Relaxed structures from a DFT study of an N vacancy near the interface of Si3N4 on the polar faces of GaN

They can include metastable forms and reference structures, such as a clean host or a free molecule. Learned potentials proposed many of the starting structures, and made any amorphous part.

A reaction's end (Ga75H22N145Si50, charge +2), relaxed in r2SCAN:
292
Lattice="11.4786 0 0 -0.4415 11.4701 0 -0.2932 -0.2245 23.9293" pbc="T T T"
H 7.292 10.318 0.037
N 10.154 1.23 0.456
N 0.027 6.623 0.546
N 9.179 4.404 0.685
N 1.683 0.425 0.841
N 6.98 1.971 0.786
N 3.83 2.71 0.839
N 0.757 3.565 0.834
N 6.122 4.981 0.762
N 2.16 8.849 0.827
N 10.528 9.633 0.8
N 4.291 11.086 0.779
N 3.046 5.774 0.874
N 8.295 7.344 0.914
N 5.248 8.075 0.878
N 7.419 10.407 1.036
Ga 8.725 2.506 1.212
Ga 0.409 1.682 1.33
Ga 10.124 7.82 1.314
Ga 9.232 10.978 1.319
Ga 6.507 0.28 1.409
Ga 3.369 0.9 1.444
Ga 5.678 3.175 1.393
Ga 10.945 4.87 1.411
Ga 7.835 5.551 1.449
Ga 4.744 6.257 1.4
Ga 1.774 7.025 1.36
Ga 0.843 10.176 1.364
Ga 2.576 4.08 1.456
Ga 6.984 8.598 1.517
Ga 3.908 9.335 1.482
N 8.772 2.518 3.243
N 0.369 1.746 3.317
N 10.96 4.824 3.341
N 10.093 7.818 3.293
N 6.499 0.207 3.372
N 3.458 0.945 3.405
N 5.642 3.257 3.362
N 2.566 4 3.406
N 7.862 5.546 3.377
N 4.803 6.31 3.379
N 1.681 7.087 3.36
N 6.982 8.585 3.434
N 3.901 9.359 3.41
N 0.816 10.115 3.358
N 9.211 10.927 3.372
Ga 10.098 1.306 3.902
Ga 6.996 1.997 3.936
Ga 10.56 9.581 3.912
Ga 7.367 10.402 3.91
Ga 1.674 0.445 3.976
Ga 3.892 2.731 4.018
Ga 0.806 3.512 3.987
Ga 9.199 4.272 3.968
Ga 6.087 5.023 4.007
Ga 3.017 5.801 3.97
Ga -0.059 6.587 4.007
Ga 8.339 7.324 3.994
Ga 5.211 8.069 4.045
Ga 2.123 8.854 4.02
Ga 4.322 11.156 4.045
N 10.1 1.267 5.906
N 7.002 1.979 5.919
N 9.207 4.268 5.927
N 3.011 5.804 5.945
N 7.398 10.399 5.903
N 1.671 0.44 5.966
N 3.893 2.735 5.975
N 0.806 3.503 5.951
N 6.102 5.025 5.955
N -0.079 6.577 5.974
N 8.329 7.335 5.954
N 5.22 8.092 5.987
N 2.116 8.878 5.979
N 10.517 9.595 5.96
Ga 9.182 10.936 5.98
N 4.336 11.155 5.996
Ga 7.866 5.533 6.548
Ga 6.542 0.216 6.596
Ga 3.441 0.961 6.614
Ga 0.391 1.731 6.621
Ga 8.742 2.496 6.576
Ga 5.663 3.237 6.584
Ga 2.575 4.021 6.594
Ga 10.973 4.771 6.58
Ga 4.774 6.293 6.591
Ga 1.711 7.083 6.587
Ga 10.071 7.814 6.645
Ga 6.991 8.612 6.563
Ga 3.891 9.368 6.609
Ga 0.802 10.144 6.632
H 9.473 10.572 7.879
N 8.764 2.479 8.529
N 5.677 3.233 8.536
N 10.986 4.79 8.534
N 7.885 5.561 8.487
N 4.783 6.287 8.54
N 1.692 7.1 8.532
N 7.036 8.623 8.509
N 6.568 0.18 8.559
N 3.458 0.965 8.573
N 0.393 1.725 8.596
N 2.579 4.019 8.554
N 3.908 9.352 8.551
N 0.82 10.138 8.62
N 9.259 10.849 8.831
Ga 9.202 4.293 9.127
Ga -0.077 6.6 9.112
Ga 8.374 7.338 9.09
Ga 5.245 8.068 9.143
Ga 10.105 1.285 9.239
Ga 6.992 1.974 9.198
Ga 3.908 2.757 9.222
Ga 6.123 5.015 9.16
Ga 3.008 5.797 9.204
Ga 2.165 8.848 9.247
Ga 4.327 11.138 9.187
Ga 1.741 0.473 9.305
Ga 0.846 3.522 9.252
Ga 7.402 10.371 9.254
Ga 10.706 9.839 9.587
N 9.205 4.341 11.042
N -0.068 6.658 11.028
N 8.385 7.394 11.001
N 6.151 4.991 11.103
N 3.006 5.809 11.142
N 5.264 8.046 11.071
N 4.286 11.096 11.117
N 10.068 1.244 11.16
N 6.999 1.964 11.157
N 3.905 2.764 11.17
N 0.833 3.533 11.238
N 2.16 8.842 11.193
N 7.434 10.398 11.197
N 1.723 0.429 11.271
N 10.588 9.762 11.476
Ga 6.473 0.167 11.744
Ga 8.773 2.573 11.714
Ga 10.964 4.872 11.652
Ga 7.882 5.626 11.71
Ga 4.803 6.252 11.713
Ga 7.011 8.581 11.715
Ga 5.675 3.223 11.79
Ga 1.683 7.059 11.821
Ga 10.101 7.887 11.782
Ga 3.957 9.283 11.768
Ga 3.5 0.975 11.878
Ga 0.362 1.719 11.877
Ga 2.613 4.057 11.938
Ga 9.103 11.033 11.973
Ga 1.002 10.121 12.109
H 3.707 1.105 13.447
H 0.229 1.501 13.406
N 6.111 0.012 13.568
N 8.957 2.95 13.555
N 10.81 5.2 13.576
N 8.096 5.773 13.617
N 5.023 6.097 13.601
N 6.997 8.267 13.589
N 1.406 7.134 13.735
N 10.004 7.811 13.655
N 4.075 8.678 13.744
N 2.96 4.277 13.802
N 5.59 3.132 13.87
N 9.041 -0.012 13.954
H 0 4.53 13.997
N 1.599 9.819 13.987
H 6.561 3.388 14.091
Si 9.164 4.573 14.083
H 4.277 9.611 14.139
Si 8.406 7.41 14.169
Si 5.506 7.602 14.203
Si -0.204 6.83 14.286
Si 4.564 4.647 14.367
H 0.46 2.652 14.465
Si 2.402 8.326 14.497
H 9.339 10.967 14.521
Si 5.621 1.339 14.613
Si 6.967 11.175 14.641
Si 8.849 1.725 14.733
N 0.559 3.406 15.148
N 7.276 1.375 15.301
Si 2.184 3.904 15.275
Si 0.906 10.598 15.276
N 1.529 0.805 15.513
N 9.217 4.329 15.746
N 10.678 10.641 15.682
N 3.381 2.735 15.847
N 4.668 0.458 15.914
N 10.113 1.837 15.916
N 5.701 7.643 15.909
N 8.472 7.846 15.866
N 6.597 10.165 15.935
N -0.378 6.78 16.024
N 4.718 4.83 16.093
Si 10.627 3.461 16.181
N 2.814 8.032 16.174
Si -0.093 0.801 16.297
Si 3.03 1.176 16.287
H 9.042 5.108 16.369
N 1.96 5.253 16.399
Si 7.045 8.579 16.456
Si 9.811 7.574 16.91
Si 4.384 7.919 16.911
N 1.292 10.016 16.905
Si 5.277 10.857 16.934
Si 4.548 3.338 16.991
H 6.442 2.067 17.087
Si 3.453 5.389 17.21
Si 0.51 5.744 17.167
Si -0.363 10.188 17.308
N 4.252 9.569 17.535
N 11.083 4.203 17.622
Si 2.516 9.159 17.616
N 5.703 2.358 17.732
H 6.813 6.037 17.845
N 2.597 1.348 17.931
N 10.303 8.906 17.947
N -0.139 0.307 18.011
N 9.401 6.423 18.095
N 4.071 6.692 18.109
N 6.857 0.111 18.181
N 3.499 3.996 18.202
N 7.088 8.757 18.163
H 2.057 0.603 18.346
N 0.609 6.741 18.598
H 8.739 2.132 18.668
Si 7.929 5.981 18.803
Si 2.674 2.725 18.94
Si 7.375 10.351 18.891
N 9.646 2.196 19.124
Si 10.065 3.877 19.06
Si 5.916 1.265 19.162
N 8.358 4.416 19.343
N 2.113 8.841 19.344
Si 10.362 0.675 19.422
Si 10.569 6.502 19.381
N 8.982 10.662 19.51
Si 6.503 8.114 19.728
Si 10.113 9.287 19.653
Si 4.28 6.267 19.834
N 4.979 -0.078 19.96
N 1.3 3.019 19.969
Si 1.611 7.26 19.951
N 3.816 2.291 20.124
N 10.931 4.968 20.085
N 5.432 4.892 20.177
N 2.569 5.85 20.279
N 7.501 6.852 20.257
N 9.902 7.762 20.326
N 4.896 7.914 20.282
N 6.641 9.743 20.327
N 6.404 2.461 20.382
Si 7.116 4.027 20.44
N 2.143 0.31 20.51
Si 1.131 4.646 20.614
N -0.026 9.879 20.607
Si 1.718 10.055 20.589
Si 3.776 0.732 20.797
Si 4.898 3.357 20.761
Si 4.781 9.723 20.81
N 10.989 0.928 21.139
Si 1.131 1.589 21.054
H -0.386 10.692 21.122
Si 8.695 7.367 21.476
H 0.167 8.228 21.529
N 0.708 7.363 21.571
N 3.136 9.864 21.685
Si 7.257 10.084 21.923
N 8.361 0.277 22.152
N 7.361 4.297 22.18
N 0.778 4.823 22.326
N 8.208 8.74 22.339
N 4.513 3.631 22.419
N 9.548 6.022 22.37
N 5.53 10.137 22.418
H 7.552 0.832 22.455
N 4.075 0.931 22.477
Si 9.801 1.253 22.484
N 1.67 2.289 22.543
N 10.116 3.025 22.526
H 5.491 6.123 22.567
Si -0.161 6.23 22.642
Si 8.967 4.394 22.832
Si 5.782 4.722 22.935
Si 3.423 2.399 23.042
Si 0.379 3.347 23.037
Si 4.044 10.817 22.953
H 1.928 8.617 23.733
H 10.148 9.404 23.707
H 7.949 7.265 23.83
H 4.98 7.904 23.786

A reaction's end (Ga75H22N145Si50, charge +2), relaxed in r2SCAN:
292
Lattice="11.4786 0 0 -0.4415 11.4701 0 -0.2932 -0.2245 23.9293" pbc="T T T"
H 7.245 10.295 0.028
N 10.157 1.228 0.446
N 0.03 6.625 0.546
N 9.181 4.4 0.689
N 6.991 1.963 0.807
N 3.836 2.712 0.839
N 0.759 3.564 0.838
N 6.128 4.979 0.764
N 2.163 8.854 0.838
N 10.536 9.63 0.788
N 4.302 11.089 0.782
N 1.681 0.427 0.877
N 3.055 5.772 0.877
N 8.299 7.35 0.929
N 5.264 8.076 0.893
N 7.416 10.4 1.017
Ga 8.738 2.495 1.237
Ga 0.393 1.682 1.347
Ga 10.13 7.83 1.329
Ga 9.229 10.97 1.306
Ga 6.526 0.269 1.438
Ga 3.379 0.9 1.443
Ga 5.688 3.171 1.396
Ga 10.947 4.872 1.41
Ga 4.753 6.259 1.403
Ga 1.779 7.024 1.353
Ga 0.835 10.174 1.385
Ga 2.579 4.078 1.456
Ga 7.841 5.554 1.451
Ga 3.918 9.336 1.48
Ga 6.996 8.611 1.555
N 0.345 1.742 3.336
N 8.794 2.494 3.27
N 10.963 4.827 3.34
N 10.099 7.834 3.308
N 9.218 10.926 3.305
N 6.532 0.189 3.401
N 3.478 0.944 3.404
N 5.651 3.256 3.366
N 2.567 3.995 3.407
N 7.871 5.541 3.38
N 4.813 6.313 3.383
N 1.688 7.081 3.353
N 3.911 9.358 3.407
N 0.803 10.113 3.385
N 7.002 8.607 3.468
Ga 1.68 0.461 3.936
Ga 7.008 1.99 3.941
Ga 10.085 1.229 3.98
Ga 3.901 2.732 4.013
Ga 0.799 3.507 3.981
Ga 9.206 4.257 3.965
Ga 6.097 5.023 4.005
Ga 3.025 5.798 3.962
Ga -0.056 6.594 3.997
Ga 8.346 7.323 3.996
Ga 5.228 8.076 4.047
Ga 2.131 8.848 3.993
Ga 10.51 9.623 3.956
Ga 7.451 10.423 3.997
Ga 4.345 11.151 4.042
N 1.687 0.474 5.944
N 7.002 1.979 5.925
N 0.807 3.503 5.949
N 9.21 4.263 5.927
N 3.019 5.799 5.943
N 10.09 1.204 5.962
N 3.899 2.738 5.974
N 6.107 5.025 5.956
N -0.066 6.568 5.968
N 8.333 7.329 5.959
N 5.226 8.09 5.992
N 2.135 8.868 5.964
N 10.513 9.601 5.971
N 7.457 10.409 5.964
N 4.342 11.151 5.997
Ga 0.817 10.171 6.447
Ga 7.871 5.529 6.545
Ga 6.559 0.206 6.588
Ga 3.456 0.963 6.591
Ga 0.368 1.734 6.597
Ga 8.753 2.482 6.567
Ga 5.671 3.237 6.576
Ga 2.575 4.017 6.583
Ga 10.972 4.767 6.57
Ga 4.782 6.293 6.587
Ga 1.72 7.073 6.573
Ga 10.08 7.812 6.605
Ga 7 8.624 6.562
Ga 3.902 9.366 6.601
Ga 9.211 10.898 6.604
H 0.36 9.048 8.198
N 8.743 2.501 8.527
N 5.664 3.236 8.534
N 2.57 4.008 8.55
N 10.979 4.782 8.529
N 7.877 5.566 8.486
N 4.777 6.287 8.54
N 1.69 7.092 8.53
N 7.035 8.626 8.514
N 3.912 9.349 8.549
N 6.544 0.192 8.559
N 3.443 0.945 8.559
N 0.374 1.715 8.589
N 0.733 9.943 8.559
N 9.198 10.921 8.587
Ga 9.19 4.299 9.122
Ga -0.097 6.592 9.105
Ga 8.376 7.342 9.079
Ga 5.261 8.064 9.141
Ga 10.055 1.276 9.211
Ga 6.98 1.98 9.19
Ga 3.908 2.761 9.215
Ga 0.832 3.531 9.245
Ga 6.119 5.017 9.156
Ga 3.007 5.783 9.197
Ga 7.419 10.4 9.212
Ga 4.329 11.132 9.186
Ga 1.747 0.592 9.319
Ga 2.232 8.798 9.29
Ga 10.509 9.982 9.541
N 9.197 4.347 11.039
N -0.072 6.659 11.021
N 8.375 7.394 10.994
N 10.052 1.245 11.146
N 6.142 4.989 11.102
N 3 5.801 11.136
N 5.255 8.047 11.071
N 4.275 11.094 11.116
N 1.698 0.408 11.228
N 6.989 1.969 11.153
N 3.892 2.751 11.164
N 0.823 3.529 11.233
N 2.163 8.834 11.206
N 7.428 10.406 11.174
N 10.547 9.783 11.425
Ga 10.954 4.876 11.649
Ga 6.466 0.173 11.733
Ga 8.76 2.581 11.706
Ga 7.873 5.63 11.707
Ga 4.797 6.252 11.71
Ga 7.007 8.588 11.699
Ga 5.663 3.221 11.786
Ga 1.676 7.043 11.823
Ga 10.091 7.893 11.756
Ga 3.961 9.287 11.785
Ga 3.485 0.961 11.874
Ga 0.337 1.718 11.862
Ga 2.606 4.051 11.936
Ga 9.073 11.048 11.98
Ga 0.971 10.104 12.079
H 3.593 1.071 13.437
H 0.257 1.471 13.389
N 8.956 2.954 13.548
N 6.108 0.037 13.563
N 10.804 5.207 13.571
N 8.094 5.783 13.613
N 5.018 6.105 13.598
N 10.004 7.825 13.634
N 6.993 8.277 13.578
N 1.403 7.133 13.731
N 4.07 8.689 13.746
N 2.956 4.282 13.796
N 5.583 3.134 13.869
N 9.037 -0.007 13.952
H -0.005 4.538 13.994
N 1.574 9.819 13.966
H 6.556 3.394 14.079
Si 9.16 4.58 14.079
Si 8.405 7.423 14.158
Si 5.506 7.609 14.199
H 4.271 9.618 14.152
Si -0.211 6.838 14.277
Si 4.559 4.655 14.365
H 0.459 2.653 14.461
Si 2.393 8.331 14.491
H 9.335 10.971 14.52
Si 5.639 1.355 14.629
Si 6.962 11.181 14.637
Si 8.851 1.733 14.731
N 0.555 3.411 15.138
N 7.283 1.381 15.307
Si 2.18 3.909 15.27
Si 0.896 10.601 15.265
N 1.526 0.807 15.508
N 9.213 4.332 15.741
N 10.67 10.647 15.677
N 3.377 2.74 15.842
N 4.669 0.467 15.909
N 10.115 1.842 15.91
N 5.7 7.649 15.904
N 8.472 7.857 15.856
N 6.592 10.17 15.928
N -0.384 6.787 16.015
N 4.713 4.835 16.089
Si 10.626 3.467 16.176
N 2.81 8.038 16.165
Si -0.094 0.804 16.298
Si 3.026 1.181 16.283
H 9.036 5.107 16.366
N 1.956 5.259 16.392
Si 7.043 8.585 16.452
Si 9.806 7.58 16.905
Si 4.38 7.923 16.905
N 1.287 10.016 16.892
Si 5.275 10.862 16.933
Si 4.543 3.343 16.99
H 6.447 2.081 17.094
Si 3.447 5.394 17.207
Si 0.506 5.75 17.161
Si -0.366 10.19 17.303
N 4.247 9.574 17.526
N 11.082 4.208 17.616
Si 2.511 9.163 17.611
N 5.699 2.365 17.731
H 6.813 6.038 17.84
N 2.594 1.352 17.926
N 10.3 8.91 17.942
N -0.139 0.309 18.008
N 9.399 6.425 18.088
N 4.066 6.697 18.103
N 6.854 0.116 18.178
N 3.493 4 18.197
N 7.087 8.763 18.158
H 2.058 0.606 18.345
N 0.607 6.747 18.59
H 8.732 2.136 18.686
Si 7.928 5.983 18.799
Si 2.673 2.727 18.941
Si 7.374 10.356 18.889
N 9.65 2.199 19.119
Si 10.065 3.88 19.058
Si 5.911 1.269 19.163
N 8.358 4.418 19.339
N 2.11 8.846 19.338
Si 10.364 0.678 19.424
Si 10.568 6.505 19.376
N 8.982 10.666 19.506
Si 6.504 8.117 19.726
Si 10.111 9.29 19.651
Si 4.28 6.271 19.832
Si 1.608 7.264 19.947
N 4.979 -0.077 19.956
N 1.302 3.021 19.97
N 3.822 2.29 20.117
N 10.933 4.972 20.079
N 5.43 4.894 20.171
N 2.568 5.855 20.274
N 7.5 6.853 20.252
N 9.899 7.763 20.321
N 4.896 7.917 20.276
N 6.643 9.746 20.324
N 6.406 2.465 20.379
Si 7.118 4.031 20.44
N 2.143 0.314 20.507
Si 1.13 4.648 20.615
N -0.027 9.882 20.602
Si 1.718 10.059 20.588
Si 3.777 0.732 20.797
Si 4.899 3.36 20.759
Si 4.782 9.726 20.809
N 10.99 0.93 21.138
Si 1.131 1.59 21.056
H -0.387 10.694 21.12
Si 8.694 7.366 21.475
H 0.165 8.228 21.526
N 0.706 7.364 21.567
N 3.137 9.869 21.682
Si 7.262 10.087 21.923
N 8.363 0.279 22.147
N 7.363 4.299 22.179
N 0.778 4.824 22.327
N 8.207 8.739 22.333
N 4.514 3.633 22.417
N 9.548 6.021 22.369
N 5.532 10.138 22.413
H 7.556 0.828 22.468
N 4.076 0.933 22.476
Si 9.801 1.254 22.491
N 1.672 2.289 22.545
N 10.119 3.028 22.524
H 5.492 6.123 22.568
Si -0.162 6.231 22.644
Si 8.968 4.392 22.835
Si 5.784 4.723 22.938
Si 3.427 2.401 23.043
Si 0.379 3.346 23.04
Si 4.051 10.821 22.957
H 1.922 8.633 23.743
H 10.174 9.392 23.695
H 7.948 7.284 23.846
H 5.014 7.908 23.802

A reaction's end (Ga75H22N145Si50, charge +2), relaxed in r2SCAN:
292
Lattice="11.4786 0 0 -0.4415 11.4701 0 -0.2932 -0.2245 23.9293" pbc="T T T"
H 7.247 10.308 0.028
N 10.156 1.231 0.45
N 0.028 6.628 0.549
N 9.181 4.402 0.69
N 6.989 1.968 0.806
N 3.835 2.713 0.841
N 0.758 3.564 0.841
N 6.125 4.982 0.764
N 2.158 8.858 0.838
N 10.532 9.634 0.789
N 4.298 11.092 0.782
N 1.679 0.431 0.86
N 3.05 5.777 0.88
N 8.298 7.354 0.932
N 5.258 8.081 0.894
N 7.415 10.406 1.019
Ga 8.736 2.497 1.242
Ga 10.129 7.837 1.338
Ga 9.23 10.973 1.315
Ga 6.522 0.274 1.44
Ga 0.395 1.681 1.357
Ga 5.685 3.173 1.401
Ga 10.947 4.874 1.415
Ga 4.748 6.262 1.404
Ga 1.776 7.03 1.362
Ga 0.832 10.181 1.388
Ga 3.37 0.902 1.45
Ga 2.577 4.082 1.46
Ga 7.84 5.557 1.452
Ga 3.91 9.34 1.485
Ga 6.992 8.616 1.553
N 0.347 1.741 3.345
N 8.79 2.5 3.274
N 10.959 4.831 3.344
N 10.096 7.843 3.315
N 9.219 10.932 3.31
N 6.525 0.197 3.401
N 3.465 0.947 3.409
N 5.645 3.26 3.369
N 2.561 4.001 3.411
N 7.866 5.546 3.381
N 4.807 6.317 3.384
N 1.681 7.091 3.361
N 3.899 9.365 3.411
N 0.799 10.12 3.377
N 6.994 8.614 3.466
Ga 7.004 1.997 3.945
Ga 1.673 0.451 3.977
Ga 10.085 1.236 3.988
Ga 3.893 2.734 4.018
Ga 0.795 3.508 3.989
Ga 9.202 4.263 3.969
Ga 6.09 5.028 4.007
Ga 3.016 5.805 3.966
Ga -0.062 6.599 4.003
Ga 8.34 7.331 3.991
Ga 5.216 8.083 4.041
Ga 2.115 8.864 4.014
Ga 10.519 9.635 3.975
Ga 7.449 10.433 3.991
Ga 4.337 11.158 4.045
N 6.997 1.99 5.93
N 9.202 4.271 5.934
N 3.008 5.807 5.945
N 1.674 0.451 5.966
N 10.086 1.217 5.968
N 3.889 2.744 5.978
N 0.797 3.51 5.957
N 6.098 5.031 5.96
N -0.08 6.574 5.977
N 8.319 7.338 5.955
N 5.212 8.097 5.984
N 2.12 8.88 5.974
N 10.512 9.612 5.981
N 7.452 10.425 5.954
N 4.338 11.16 5.998
Ga 7.863 5.537 6.54
Ga 6.98 8.645 6.532
Ga 6.552 0.214 6.585
Ga 3.439 0.965 6.603
Ga 0.374 1.732 6.614
Ga 8.75 2.489 6.572
Ga 5.66 3.241 6.578
Ga 2.566 4.025 6.584
Ga 10.963 4.773 6.579
Ga 4.77 6.301 6.579
Ga 1.707 7.09 6.572
Ga 10.076 7.836 6.59
Ga 3.887 9.376 6.599
Ga 0.8 10.148 6.609
Ga 9.209 10.908 6.6
N 8.742 2.514 8.541
N 5.665 3.253 8.541
N 7.881 5.608 8.498
N 4.772 6.297 8.539
N 1.68 7.111 8.525
N 7.023 8.65 8.486
N 3.9 9.357 8.547
N 6.551 0.2 8.559
N 3.454 0.974 8.567
N 0.384 1.739 8.602
N 2.562 4.03 8.553
N 10.962 4.798 8.55
N 0.821 10.156 8.601
N 9.217 10.918 8.583
Ga 8.453 7.431 8.907
Ga 9.17 4.316 9.123
Ga 6.12 5.038 9.131
Ga -0.076 6.599 9.1
Ga 5.251 8.08 9.115
Ga 10.076 1.275 9.194
Ga 6.977 1.986 9.184
Ga 3.89 2.765 9.2
Ga 0.828 3.526 9.244
Ga 2.995 5.806 9.185
Ga 2.148 8.866 9.226
Ga 7.438 10.412 9.19
Ga 4.323 11.145 9.168
Ga 1.734 0.485 9.283
Ga 10.611 9.937 9.415
H 8.738 6.551 10.944
N 8.511 7.545 10.874
N -0.083 6.677 11.022
N 10.059 1.256 11.133
N 9.145 4.378 11.069
N 6.059 4.949 11.096
N 2.979 5.81 11.131
N 5.268 8.031 11.053
N 4.284 11.094 11.106
N 6.986 1.957 11.159
N 3.855 2.755 11.157
N 0.797 3.554 11.239
N 2.159 8.848 11.178
N 7.448 10.376 11.161
N 1.723 0.454 11.259
N 10.599 9.839 11.366
Ga 6.478 0.141 11.722
Ga 8.77 2.548 11.706
Ga 10.94 4.898 11.657
Ga 4.752 6.262 11.706
Ga 7.004 8.569 11.681
Ga 3.956 9.282 11.745
Ga 5.605 3.151 11.784
Ga 1.677 7.071 11.806
Ga 10.204 8.011 11.77
Ga 3.491 0.965 11.867
Ga 0.351 1.728 11.86
Ga 2.582 4.062 11.932
Ga 7.668 5.291 11.938
Ga 9.104 11.044 11.932
Ga 1.005 10.152 12.057
H 3.747 1.106 13.438
H 0.204 1.509 13.389
N 7.007 8.242 13.548
N 6.116 -0.009 13.55
N 8.958 2.962 13.551
N 10.821 5.21 13.586
N 5.044 6.084 13.584
N 10.014 7.822 13.626
N 8.117 5.767 13.668
N 1.41 7.142 13.722
N 4.082 8.672 13.724
N 2.952 4.283 13.793
N 9.044 -0.007 13.936
N 5.575 3.118 13.855
H 0.021 4.542 13.998
N 1.597 9.825 13.96
H 6.548 3.357 14.081
Si 9.211 4.565 14.119
H 4.293 9.605 14.114
Si 8.421 7.437 14.157
Si 5.511 7.596 14.189
Si -0.193 6.843 14.283
Si 4.557 4.641 14.359
H 0.462 2.646 14.464
Si 2.407 8.337 14.481
H 9.346 10.973 14.498
Si 5.603 1.316 14.592
Si 6.972 11.177 14.628
Si 8.848 1.723 14.726
N 0.559 3.403 15.143
N 7.269 1.376 15.275
Si 2.184 3.903 15.272
Si 0.909 10.596 15.26
N 1.528 0.803 15.5
N 10.681 10.633 15.672
N 3.381 2.732 15.836
N 9.228 4.318 15.772
N 8.483 7.861 15.85
N 4.664 0.449 15.901
N 10.115 1.83 15.906
N 5.712 7.645 15.891
N 6.604 10.165 15.92
N -0.377 6.786 16.016
N 4.719 4.827 16.08
Si 10.642 3.446 16.196
N 2.822 8.035 16.155
Si -0.092 0.791 16.29
Si 3.026 1.174 16.28
H 9.064 5.099 16.396
N 1.963 5.257 16.389
Si 7.051 8.584 16.452
Si 9.815 7.58 16.908
Si 4.39 7.917 16.896
N 1.3 10.013 16.889
Si 5.282 10.856 16.927
Si 4.547 3.335 16.983
H 6.443 2.064 17.078
Si 3.456 5.389 17.203
Si 0.515 5.746 17.165
Si -0.353 10.185 17.302
N 4.26 9.565 17.522
N -0.379 4.202 17.626
Si 2.523 9.158 17.609
N 5.702 2.354 17.719
H 6.823 6.032 17.836
N 2.595 1.35 17.922
N 10.308 8.908 17.942
N -0.135 0.304 18.002
N 9.406 6.421 18.085
N 4.077 6.693 18.095
N 6.857 0.111 18.171
N 3.499 3.995 18.19
N 7.094 8.759 18.155
H 2.064 0.603 18.345
N 0.614 6.746 18.589
H 8.729 2.138 18.71
Si 7.934 5.979 18.8
Si 2.679 2.725 18.939
Si 7.378 10.355 18.887
N 9.659 2.197 19.114
Si 10.074 3.877 19.066
Si 5.912 1.267 19.158
N 8.367 4.416 19.342
N 2.117 8.844 19.336
Si 10.371 0.675 19.423
Si 10.575 6.504 19.378
N 8.986 10.664 19.502
Si 6.509 8.116 19.726
Si 10.115 9.288 19.651
Si 4.287 6.268 19.829
Si 1.614 7.263 19.949
N 4.982 -0.08 19.952
N 1.311 3.021 19.971
N 3.833 2.285 20.107
N 10.941 4.972 20.082
N 5.435 4.891 20.166
N 7.505 6.85 20.249
N 2.575 5.853 20.271
N 9.902 7.762 20.319
N 4.9 7.915 20.273
N 6.647 9.745 20.321
N 6.413 2.463 20.372
Si 7.124 4.029 20.441
N 2.148 0.314 20.505
Si 1.138 4.647 20.62
N -0.021 9.881 20.598
Si 1.724 10.059 20.586
Si 3.782 0.73 20.796
Si 4.905 3.357 20.757
Si 4.785 9.726 20.809
N 10.994 0.928 21.138
Si 1.135 1.589 21.058
H -0.381 10.692 21.118
Si 8.699 7.364 21.476
H 0.171 8.227 21.524
N 0.71 7.362 21.564
N 3.141 9.869 21.68
Si 7.264 10.086 21.923
N 8.367 0.278 22.146
N 7.364 4.298 22.179
N 0.782 4.824 22.329
N 8.21 8.737 22.329
N 4.516 3.631 22.413
N 9.551 6.019 22.367
N 5.534 10.138 22.41
H 7.561 0.825 22.472
N 4.081 0.934 22.473
Si 9.805 1.253 22.497
N 1.676 2.291 22.544
N 10.121 3.028 22.523
H 5.492 6.12 22.564
Si -0.159 6.231 22.649
Si 8.97 4.391 22.839
Si 5.785 4.722 22.94
Si 3.429 2.4 23.046
Si 0.381 3.346 23.045
Si 4.053 10.822 22.959
H 1.918 8.633 23.744
H 10.169 9.396 23.697
H 7.95 7.287 23.849
H 5.006 7.913 23.803
